Relaxed structures from a DFT study of the aqueous equilibrium [La(H2O)9]³⁺ + NH2OH ⇌ [La(NH2OH)(H2O)7]³⁺ + 2 H2O; ligand, in any protonation state: hydroxylamine

They can include metastable forms and fragments. Learned potentials proposed many of the starting structures.

A dissolved species (19 H, 1 La, 1 N and 9 O atoms, charge +3, singlet), relaxed in B3LYP-D4 in a continuum of water:
30
pbc="F F F"
La -0.239 -0.227 -0.373
N 1.046 1.756 2.16
O 0.156 1.883 1.108
H 2.001 1.571 1.81
H 1.064 2.604 2.745
O 0.813 -2.647 -0.194
O -2.156 -2.037 -0.107
O 0.22 2.156 -1.525
O -2.318 0.934 0.862
O -2.001 0.12 -2.297
O -0.113 -0.857 2.237
O 2.37 0.142 0.12
O 0.968 -0.8 -2.643
H 0.465 2.526 -0.65
H -1.695 1.588 1.248
H 1.921 -0.622 -2.685
H -0.986 -0.941 2.651
H -2.873 -1.821 0.511
H 1.141 -2.951 0.667
H 2.904 -0.663 0.212
H -2.143 1.039 -2.576
H 0.783 0.944 2.749
H 2.837 0.682 -0.538
H 1.015 2.227 -2.076
H -1.84 -2.913 0.164
H 1.524 -2.847 -0.824
H 0.595 -0.391 -3.44
H 0.368 -1.66 2.492
H -2.94 1.444 0.321
H -2.888 -0.238 -2.13

A dissolved species (17 H, 1 La, 1 N and 8 O atoms, charge +3, singlet), relaxed in B3LYP-D4 in a continuum of water:
27
pbc="F F F"
La 0.265 -0.16 0.172
N -2.964 -0.256 -1.046
O -1.796 -0.983 -0.892
H -2.798 0.743 -0.808
H -3.715 -0.612 -0.434
O 2.84 -0.714 0.606
O -1.015 0.245 2.434
O 0.261 -2.383 1.591
O 1.292 1.034 -1.925
O -1.396 1.93 -0.185
O 0.945 -2.139 -1.446
O 1.433 1.944 1.229
H -3.31 -0.304 -2.017
H 3.107 -1.641 0.5
H 3.487 -0.204 0.093
H -1.748 -0.357 2.638
H -1.357 1.135 2.614
H 0.51 -2.33 2.527
H 0.777 -3.12 1.229
H 1.258 2.003 -1.964
H 1.017 0.732 -2.806
H -1.638 2.431 0.61
H -1.135 2.596 -0.841
H 1.818 -2.084 -1.866
H 0.324 -2.311 -2.172
H 1.137 2.826 0.952
H 2.402 1.979 1.208

A dissolved species (21 H, 1 La, 1 N and 10 O atoms, charge +3, singlet), relaxed in B3LYP-D4 in a continuum of water:
33
pbc="F F F"
La -0.104 0.198 0.287
N 1.594 -2.203 -1.84
O 1.777 -1.707 -0.56
H 1.981 -1.561 -2.549
H 0.578 -2.305 -2.032
O -1.403 2.116 1.737
O -2.307 -0.634 1.584
O 0.856 0.451 2.759
O 0.562 2.747 -0.374
O 0.248 -2.226 1.48
O -2.204 1.253 -0.933
O 2.565 0.672 0.148
O -1.162 -1.699 -1.294
O 0.516 0.579 -2.292
H 2.05 -3.12 -1.959
H -0.844 2.859 2.014
H -1.801 1.783 2.557
H -2.489 -1.584 1.52
H -3.124 -0.202 1.291
H 1.1 1.352 3.021
H 1.633 -0.093 2.964
H 1.448 3.003 -0.074
H -0.018 3.485 -0.132
H -0.478 -2.86 1.388
H 0.869 -2.41 0.728
H -2.493 2.003 -0.387
H -2.022 1.627 -1.809
H 2.643 -0.248 -0.211
H 3.005 0.659 1.011
H -1.591 -2.419 -0.803
H -1.826 -1.393 -1.933
H 0.606 1.543 -2.368
H -0.164 0.334 -2.939

A dissolved species (15 H, 1 La, 1 N and 7 O atoms, charge +3, singlet), relaxed in B3LYP-D4 in a continuum of water:
24
pbc="F F F"
La -0.352 -0.406 -0.197
N 2.357 1.094 -1.679
O 1.297 0.223 -1.862
H 2.351 1.466 -0.707
H 3.261 0.624 -1.839
O 1.313 1.331 0.963
O -1.331 -0.175 2.231
O 1.387 -1.816 1.144
O -2.857 -0.67 -0.874
O -1.329 2.016 -0.561
O -0.588 -2.804 -1.223
H 2.304 1.893 -2.33
H 1.85 1.016 1.707
H 0.94 2.18 1.25
H -0.984 0.534 2.796
H -2.296 -0.122 2.316
H 2.326 -1.625 0.985
H 1.291 -1.837 2.11
H -3.369 -1.435 -0.566
H -3.448 0.094 -0.781
H -1.824 2.398 0.182
H -0.69 2.7 -0.817
H -1.466 -3.137 -1.468
H -0.143 -3.544 -0.78

A dissolved species (17 H, 1 La, 1 N and 8 O atoms, charge +3, singlet), relaxed in B3LYP-D4 in a continuum of water:
27
pbc="F F F"
La 0.17 -0.365 0.07
N -0.835 2.244 0.196
O -1.548 2.481 -1.013
H -0.11 2.966 0.279
H -1.487 2.374 0.978
O 1.318 0.747 2.142
O 2.7 -0.578 -0.539
O 0.532 0.944 -2.182
O -2.189 -0.225 -1.064
O 0.946 -2.414 1.517
O 0.112 -2.448 -1.514
O -1.588 -0.64 1.984
H -2.934 -0.548 -0.534
H -2.214 0.086 2.136
H 3.181 -1.367 -0.243
H 0.769 1.253 2.762
H 0.956 -2.769 -1.868
H 1.316 -3.173 1.038
H 0.502 0.402 -2.987
H -1.946 3.37 -0.979
H -2.365 0.725 -1.22
H -1.254 -0.881 2.862
H 2.953 -0.452 -1.468
H 2.101 1.298 1.983
H 1.588 -2.219 2.219
H -0.49 -2.411 -2.275
H -0.181 1.602 -2.28

A dissolved species (19 H, 1 La, 1 N and 9 O atoms, charge +3, singlet), relaxed in B3LYP-D4 in a continuum of water:
30
pbc="F F F"
La -0.342 0.274 0.071
N 2.204 -2.229 -0.597
O 1.825 -0.913 -0.985
H 2.569 -2.7 -1.43
H 0.583 -2.601 0.093
O -2.33 1.874 -0.612
O -0.975 1.893 2.078
O -1.562 -0.932 -1.952
O -0.316 -2.361 0.452
O 0.996 -0.415 2.263
O 0.267 1.512 -2.187
O 1.627 2.014 0.43
O -2.581 -0.586 1.232
H -3.208 1.64 -0.271
H -2.876 0.01 1.94
H 1.814 2.238 1.355
H -0.958 -2.837 -0.096
H -0.364 1.867 2.832
H -1.847 -0.368 -2.688
H 1.203 -1.36 2.339
H 0.422 0.932 -2.95
H 2.485 1.763 0.051
H -1.066 2.834 1.858
H 2.97 -2.146 0.079
H 1.841 0.042 2.396
H -2.452 2 -1.566
H -1.084 -1.668 -2.366
H -2.496 -1.455 1.654
H 1.042 2.093 -2.147
H 2.608 -0.414 -1.279

A dissolved species (13 H, 1 La, 1 N and 6 O atoms, charge +3, singlet), relaxed in B3LYP-D4 in a continuum of water:
21
pbc="F F F"
La 0.563 0.806 -0.174
N -2.063 0.779 2.033
O -1.174 1.567 1.326
H -1.793 -0.223 1.956
H -2.077 1.035 3.032
O 2.576 0.297 1.389
O -1.474 0.013 -1.588
O 0.929 1.997 -2.465
O -0.42 -1.323 1.064
O 1.625 -1.259 -1.352
H -1.34 -0.759 -2.161
H -0.769 -2.038 0.508
H 1.601 -1.302 -2.321
H 2.475 0.368 2.352
H 0.241 1.875 -3.14
H -3.026 0.881 1.674
H 1.365 -2.143 -1.047
H 3.097 -0.508 1.238
H 1.772 1.87 -2.931
H -2.285 -0.178 -1.09
H 0.176 -1.754 1.698

A dissolved species (19 H, 1 La, 1 N and 9 O atoms, charge +3, singlet), relaxed in B3LYP-D4 in a continuum of water:
30
pbc="F F F"
La 0.099 0.34 0.284
N 0.369 -1.789 -2.718
O -0.36 -1.714 -1.498
H 0.563 -2.778 -2.9
H -0.239 -1.444 -3.468
O 1.105 -1.976 1.089
O 0.824 2.848 -0.005
O 2.464 0.763 1.416
O -0.201 0.437 2.913
O -1.985 -1.175 0.926
O 1.945 0.101 -1.566
O -1.127 1.154 -1.931
O -1.936 1.913 0.923
H -1.656 1.965 -1.872
H 2.525 1.537 1.997
H -2.724 1.827 0.363
H 0.758 -2.678 0.515
H -0.913 -0.121 3.265
H 1.593 -0.625 -2.155
H 0.15 3.462 -0.339
H -1.919 -2.12 0.716
H 0.902 -2.259 1.994
H -2.258 1.819 1.833
H -1.711 0.496 -2.339
H -1.231 -2.136 -1.607
H 2.795 0.02 1.945
H 0.585 0.209 3.433
H 1.617 3.023 -0.536
H 2.806 -0.205 -1.243
H -2.841 -0.894 0.566

A dissolved species (19 H, 1 La, 1 N and 9 O atoms, charge +3, singlet), relaxed in B3LYP-D4 in a continuum of water:
30
pbc="F F F"
La -0.174 -0.037 -0.188
N 2.438 -0.402 2
O 1.894 -0.977 0.862
H 3.051 0.395 1.768
H 1.682 -0.042 2.615
O -1.574 -0.796 -2.316
O -0.261 0.405 2.469
O 1.007 -2.063 -1.504
O 1.349 0.803 -2.198
O 1.322 2.045 0.564
O -2.788 0.057 0.361
O -1.075 -2.283 0.941
O -1.281 2.252 -1.008
H 2.997 -1.085 2.532
H -2.402 -0.314 -2.465
H -1.111 -0.778 -3.169
H -0.857 -0.186 2.956
H -0.484 1.3 2.772
H 0.451 -2.849 -1.629
H 1.724 -2.35 -0.914
H 1.528 0.094 -2.835
H 1.006 1.541 -2.727
H 1.685 2.561 -0.172
H 0.903 2.697 1.148
H -3.145 0.954 0.457
H -3.072 -0.416 1.16
H -1.819 -2.712 0.491
H -0.398 -2.973 1.024
H -1.927 2.198 -1.73
H -0.668 2.959 -1.266

A dissolved species (21 H, 1 La, 1 N and 10 O atoms, charge +3, singlet), relaxed in B3LYP-D4 in a continuum of water:
33
pbc="F F F"
La 0.127 0.187 -0.16
N -1.297 -1.246 2.728
O -0.452 -0.193 2.428
H -1.441 -1.342 3.743
H -2.213 -1.11 2.265
O -2.497 -0.343 0.315
O -1.003 -1.197 -2.159
O -1.439 1.948 -1.423
O -0.56 2.237 1.463
O 0.842 0.676 -2.904
O 2.058 -0.155 1.728
O 0.118 -2.418 0.547
O 2.402 -0.909 -1.056
O 1.778 2.244 -0.436
H -0.908 -2.13 2.352
H -3.027 0.469 0.356
H -2.872 -0.848 -0.424
H -0.886 -2.159 -2.198
H -0.456 -0.833 -2.881
H -1.878 1.577 -2.205
H -0.98 2.74 -1.747
H -1.376 2.685 1.194
H -0.826 1.577 2.143
H 1.785 0.563 -3.097
H 0.613 1.552 -3.252
H 2.526 0.643 2.018
H 1.313 -0.278 2.365
H 1.012 -2.756 0.717
H -0.272 -3.044 -0.083
H 2.322 -1.667 -1.656
H 2.892 -1.24 -0.286
H 1.936 2.735 0.386
H 2.66 2.033 -0.78

A dissolved species (17 H, 1 La, 1 N and 8 O atoms, charge +3, singlet), relaxed in B3LYP-D4 in a continuum of water:
27
pbc="F F F"
La -0.156 -0.071 0.33
N 1.589 -0.513 -1.8
O 1.769 0.715 -2.496
H 1.229 -1.204 -2.467
H 2.512 -0.838 -1.49
O 1.705 1.765 0.119
O -0.862 1.312 -1.804
O 0.904 -2.454 0.548
O -1.62 -1.62 -1.227
O -1.635 1.91 1.148
O -1.956 -1.06 1.983
O 0.918 0.056 2.697
H -0.062 1.404 -2.359
H 1.486 2.653 0.442
H 1.538 0.777 2.893
H -2.2 -1.156 -1.853
H -1.416 2.806 0.848
H 0.488 -3.188 0.068
H -1.937 -2.023 2.105
H -2.881 -0.849 1.777
H 1.077 -2.792 1.441
H 0.333 -0.002 3.47
H -2.185 -2.278 -0.791
H 1.946 1.873 -0.82
H 2.37 0.568 -3.249
H -1.801 1.99 2.101
H -1.152 2.218 -1.615

A dissolved species (19 H, 1 La, 1 N and 9 O atoms, charge +3, singlet), relaxed in B3LYP-D4 in a continuum of water:
30
pbc="F F F"
La -0.271 0.04 0.012
N 2.884 -0.756 -1.054
O 1.551 -0.992 -1.345
H 3.477 -1.541 -1.361
H 3.009 -0.629 -0.03
O -2.93 -0.07 -0.028
O -0.938 1.541 -2.074
O -1.111 2.403 0.97
O -1.207 -0.169 2.502
O 1.924 -0.274 1.6
O -0.211 -2.475 0.915
O 1.587 1.911 -0.374
O -1.061 -1.477 -2.035
H 3.23 0.099 -1.516
H -3.354 -0.456 -0.81
H -3.34 -0.513 0.731
H -1.511 2.3 -1.88
H -1.406 1.038 -2.759
H -0.784 3.188 0.503
H -2.074 2.518 1.013
H -0.742 -0.786 3.088
H -1.229 0.672 2.985
H 1.865 -1.004 2.237
H 2.226 0.492 2.113
H 0.162 -3.104 0.278
H -1.064 -2.856 1.175
H 1.333 2.554 -1.054
H 1.844 2.444 0.395
H -0.244 -1.86 -2.396
H -1.617 -2.237 -1.8

A dissolved species (17 H, 1 La, 1 N and 8 O atoms, charge +3, singlet), relaxed in B3LYP-D4 in a continuum of water:
27
pbc="F F F"
La 0.379 0.132 -0.127
N -1.767 -1.759 1.796
O -0.578 -1.05 1.81
H -1.605 -2.775 1.865
H -2.373 -1.489 2.587
O 0.557 -2.321 -1.087
O 2.269 1.77 -1.024
O 1.125 1.557 1.975
O -1.063 2.322 -0.135
O 0.073 0.404 -2.721
O -2.113 -0.607 -0.771
O 2.675 -0.862 0.714
H -2.285 -1.573 0.912
H 0.113 -2.48 -1.935
H 0.242 -3.026 -0.5
H 3.087 1.821 -0.504
H 2.018 2.692 -1.192
H 1.365 2.486 1.83
H 0.52 1.564 2.733
H -1.931 2.334 -0.568
H -1.188 2.782 0.71
H 0.596 1.094 -3.159
H -0.828 0.503 -3.067
H -2.76 0.109 -0.874
H -2.228 -1.176 -1.549
H 2.93 -0.628 1.62
H 2.768 -1.826 0.662

A dissolved species (15 H, 1 La, 1 N and 7 O atoms, charge +3, singlet), relaxed in B3LYP-D4 in a continuum of water:
24
pbc="F F F"
La -0.368 0.07 -0.445
N 1.114 -2.442 1.353
O 0.146 -2.151 0.408
H 1.68 -3.257 1.069
H 0.694 -2.662 2.27
O 1.954 0.237 0.872
O -1.707 -1.339 -2.182
O -1.017 0.335 2.07
O 0.074 2.646 -0.217
O -2.761 1.12 -0.635
O 1.361 0.415 -2.368
H -1.075 1.234 2.431
H 2.042 1.098 -2.253
H 0.65 2.959 0.498
H -3.519 0.524 -0.522
H 2.012 0.873 1.603
H -2.163 -0.889 -2.911
H 1.752 -1.629 1.476
H -0.692 3.242 -0.211
H -2.959 1.892 -0.082
H -1.296 -2.124 -2.578
H -0.504 -0.17 2.721
H 2.75 0.384 0.337
H 1.833 -0.365 -2.702

A dissolved species (13 H, 1 La, 1 N and 6 O atoms, charge +3, singlet), relaxed in B3LYP-D4 in a continuum of water:
21
pbc="F F F"
La 0.624 0.428 -0.576
N 1.001 0.391 2.831
O 1.433 0.952 1.643
H 0.484 1.076 3.404
H 1.796 0.053 3.395
O -0.461 -1.316 1.098
O -1.594 1.609 0.075
O -1.09 -0.921 -1.986
O 0.398 2.271 -2.402
O 1.91 -1.777 -1.067
H 0.37 -0.413 2.638
H -1.43 -1.332 1.165
H -0.193 -2.242 0.983
H -2.417 1.265 -0.308
H -1.783 1.741 1.018
H -1.528 -0.489 -2.737
H -1.784 -1.426 -1.534
H 0.866 2.184 -3.248
H -0.481 2.617 -2.624
H 2.489 -2.14 -0.377
H 1.39 -2.53 -1.391

A dissolved species with 12 outer waters (43 H, 1 La, 1 N and 21 O atoms, charge +3, singlet), relaxed in B3LYP-D4 in a continuum of water:
66
pbc="F F F"
La 0.543 -0.54 0.242
N 3.299 -2.886 -0.467
O 2.725 -1.724 -1.062
H 3.908 -3.316 -1.17
H 1.671 -3.399 0.091
O -1.326 1.115 -0.561
O -0.107 1.037 2.328
O -0.857 -1.768 -1.668
O 0.736 -3.217 0.379
O 2.059 -1.37 2.214
O 1.355 0.739 -2.071
O 2.394 1.328 0.633
O -1.453 -1.631 1.567
H -2.049 1.513 -0.013
H -2.084 -1.004 1.994
H 2.654 1.395 1.577
H 0.167 -3.669 -0.261
H -0.957 0.742 2.722
H -1.357 -1.112 -2.207
H 1.457 -1.889 2.804
H 1.015 0.458 -2.954
H 3.203 1.18 0.104
H -0.256 1.996 2.151
H 3.892 -2.572 0.308
H 2.356 -0.609 2.752
H -1.678 0.946 -1.46
H -0.211 -2.179 -2.29
H -1.976 -2.271 1.024
H 1.117 1.678 -1.985
H 3.421 -1.035 -1.241
O 0.594 3.159 -0.527
H 1.304 2.649 -0.079
H -0.141 2.507 -0.6
O 1.232 -2.528 -3.266
H 1.489 -3.412 -3.569
H 1.874 -2.274 -2.562
O 2.427 1.137 3.366
H 1.448 1.205 3.289
H 2.687 1.619 4.164
O -2.755 0.349 2.862
H -3.045 1.111 2.299
H -3.318 0.342 3.65
O -3.033 2.381 1.124
H -2.35 3.023 1.418
H -3.807 2.906 0.809
O -0.704 3.7 1.818
H -0.431 4.434 2.388
H -0.176 3.771 0.987
O -5.195 3.853 0.262
H -6.005 3.326 0.171
H -5.06 4.244 -0.616
O 0.4 -0.218 -4.453
H 0.724 -1.127 -4.249
H 0.813 0.043 -5.29
O -2.534 -3.372 -0.221
H -3.457 -3.256 -0.494
H -1.999 -2.87 -0.883
O -1.951 0.288 -3.135
H -1.216 0.208 -3.786
H -2.776 0.201 -3.635
O 4.014 0.539 -1.523
H 4.725 0.763 -2.142
H 3.161 0.76 -1.968
O 0.1 -2.718 3.582
H -0.548 -2.382 2.918
H -0.15 -2.295 4.417

A dissolved species with 12 outer waters (43 H, 1 La, 1 N and 21 O atoms, charge +3, singlet), relaxed in B3LYP-D4 in a continuum of water:
66
pbc="F F F"
La -0.831 -0.21 0.437
N 2.194 -2.039 -0.37
O 1.436 -0.96 -0.916
H 2.886 -2.309 -1.076
H 0.655 -2.855 0.151
O -3.098 1.052 0.004
O -1.595 1.266 2.484
O -2.058 -1.425 -1.608
O -0.302 -2.851 0.422
O 0.823 -1.015 2.318
O -0.616 1.413 -1.638
O 0.927 1.712 0.834
O -2.654 -1.536 1.854
H -3.804 0.814 0.642
H -3.44 -0.967 2.02
H 1.289 1.7 1.744
H -0.774 -3.327 -0.277
H -1.247 1.099 3.393
H -2.658 -0.815 -2.093
H 0.282 -1.461 3.007
H -0.474 1.129 -2.573
H 1.691 1.644 0.216
H -1.495 2.218 2.336
H 2.705 -1.672 0.44
H 1.243 -0.252 2.77
H -3.467 0.911 -0.893
H -1.371 -1.715 -2.252
H -2.976 -2.258 1.257
H 0.035 2.114 -1.484
H 2.033 -0.152 -1.042
O -4.814 0.195 2.034
H -4.91 0.781 2.802
H -5.703 -0.155 1.866
O -3.796 0.449 -2.637
H -3.488 1.07 -3.317
H -4.689 0.188 -2.912
O 0.156 -1.882 -3.153
H 0.719 -1.6 -2.391
H 0.544 -2.699 -3.498
O 2.194 2.153 -3.631
H 1.444 1.592 -3.937
H 2.893 2.027 -4.289
O -3.387 -3.304 -0.096
H -2.988 -2.691 -0.759
H -4.331 -3.336 -0.31
O 1.653 1.348 3.534
H 2.483 1.426 4.027
H 0.944 1.207 4.202
O -0.032 0.608 -4.181
H -0.646 0.72 -4.922
H 0.034 -0.363 -4.011
O -1.106 -1.957 4.064
H -1.768 -1.925 3.329
H -1.209 -2.817 4.497
O 2.807 1.236 -1.133
H 3.79 1.178 -1.019
H 2.642 1.599 -2.04
O 6.556 3.297 -2.041
H 6.382 4.116 -1.552
H 7.52 3.281 -2.152
O 5.503 1.044 -0.848
H 5.781 1.022 0.08
H 5.921 1.856 -1.223
O -0.594 0.584 4.94
H -1.048 0.87 5.746
H -0.801 -0.374 4.822

A dissolved species with 12 outer waters (41 H, 1 La, 1 N and 20 O atoms, charge +3, singlet), relaxed in B3LYP-D4 in a continuum of water:
63
pbc="F F F"
La 0.46 -0.347 0.51
N -2.776 -0.194 -0.746
O -1.929 -1.116 -0.135
H -2.517 0.76 -0.412
H -3.761 -0.385 -0.514
O 2.97 -0.936 0.912
O 0.218 0.342 3.019
O 0.115 -2.472 2.102
O 0.351 0.498 -2.002
O -1.278 1.682 0.583
O 0.948 -2.498 -0.862
O 1.838 1.865 0.607
H -2.656 -0.24 -1.777
H 3.344 -1.813 0.651
H 3.531 -0.275 0.448
H 0.201 -0.41 3.629
H -0.617 0.853 3.19
H -0.86 -2.505 2.257
H 0.325 -3.287 1.62
H 0.184 1.435 -2.253
H -0.3 -0.024 -2.534
H -1.626 1.807 1.5
H -0.876 2.539 0.31
H 1.685 -2.569 -1.511
H 0.152 -2.888 -1.286
H 1.378 2.663 0.267
H 2.698 1.792 0.137
O 0.159 3.838 -0.309
H 0.078 4.78 -0.096
H 0.075 3.756 -1.288
O 4.057 -3.282 0.001
H 3.877 -3.097 -0.949
H 5.022 -3.286 0.083
O 3.161 -2.561 -2.502
H 3.17 -3.069 -3.326
H 3.154 -1.604 -2.76
O -3.919 -0.243 3.638
H -3.517 -0.979 3.113
H -4.791 -0.094 3.243
O -1.542 -3.145 -1.799
H -2.089 -3.935 -1.677
H -1.815 -2.487 -1.099
O -2.629 -2.176 2.182
H -2.485 -1.775 1.275
H -3.148 -2.981 2.038
O -2.085 1.713 3.166
H -2.813 1.072 3.369
H -2.188 2.48 3.778
O -1.62 -0.868 -3.314
H -1.622 -1.816 -3.054
H -1.759 -0.84 -4.272
O 2.919 0.115 -2.88
H 1.971 0.259 -2.627
H 3.027 0.522 -3.753
O -0.074 3.089 -2.91
H 0.587 3.365 -3.565
H -0.932 3.227 -3.342
O 4.138 1.056 -0.635
H 3.838 0.778 -1.536
H 5.03 1.419 -0.733
O -2.373 3.842 4.893
H -1.613 3.946 5.488
H -2.452 4.701 4.449

A dissolved species with 12 outer waters (41 H, 1 La, 1 N and 20 O atoms, charge +3, singlet), relaxed in B3LYP-D4 in a continuum of water:
63
pbc="F F F"
La -0.003 -0.734 0.631
N -3.172 -1.099 -0.676
O -1.922 -1.711 -0.613
H -3.05 -0.073 -0.575
H -3.758 -1.437 0.112
O 2.492 -1.139 1.447
O -1.704 -0.567 2.624
O -0.091 -2.978 2.039
O 1.001 0.775 -1.273
O -1.769 1.195 0.117
O 1.071 -2.602 -0.992
O 0.837 1.318 2.014
H -3.622 -1.313 -1.591
H 2.69 -2.094 1.382
H 3.055 -0.691 0.769
H -2.497 -1.121 2.442
H -2.051 0.346 2.728
H -0.153 -2.86 2.999
H 0.74 -3.481 1.877
H 0.612 1.681 -1.308
H 0.917 0.392 -2.18
H -2.166 1.579 0.934
H -1.382 1.948 -0.382
H 1.851 -2.306 -1.526
H 0.412 -2.878 -1.658
H 0.729 2.276 1.791
H 1.761 1.214 2.285
O -1.054 -2.489 -2.995
H -0.451 -1.792 -3.332
H -1.379 -2.151 -2.112
O 3.624 0.212 -0.636
H 4.301 0.929 -0.61
H 2.759 0.628 -0.859
O -2.749 2.024 2.53
H -3.711 2.088 2.627
H -2.393 2.908 2.787
O 2.263 -3.946 1.059
H 2.655 -4.828 0.981
H 1.884 -3.721 0.178
O -3.948 -2.067 1.918
H -4.773 -1.851 2.382
H -3.851 -3.028 2.017
O -3.786 -1.917 -3.385
H -3.954 -1.209 -4.025
H -2.83 -2.129 -3.483
O -1.654 4.503 3.078
H -2.225 5.245 2.82
H -1.417 4.678 4.004
O 0.927 -0.575 -3.662
H 1.793 -1.003 -3.467
H 1.039 -0.115 -4.508
O 0.456 3.957 1.416
H -0.269 4.253 2.019
H 1.202 4.553 1.579
O -0.275 3.175 -1.066
H -0.454 3.866 -1.721
H 0.008 3.627 -0.233
O 3.154 -1.684 -2.497
H 3.882 -2.262 -2.77
H 3.535 -1.009 -1.879
O 5.626 2.101 -0.54
H 5.628 2.728 -1.281
H 5.607 2.662 0.252
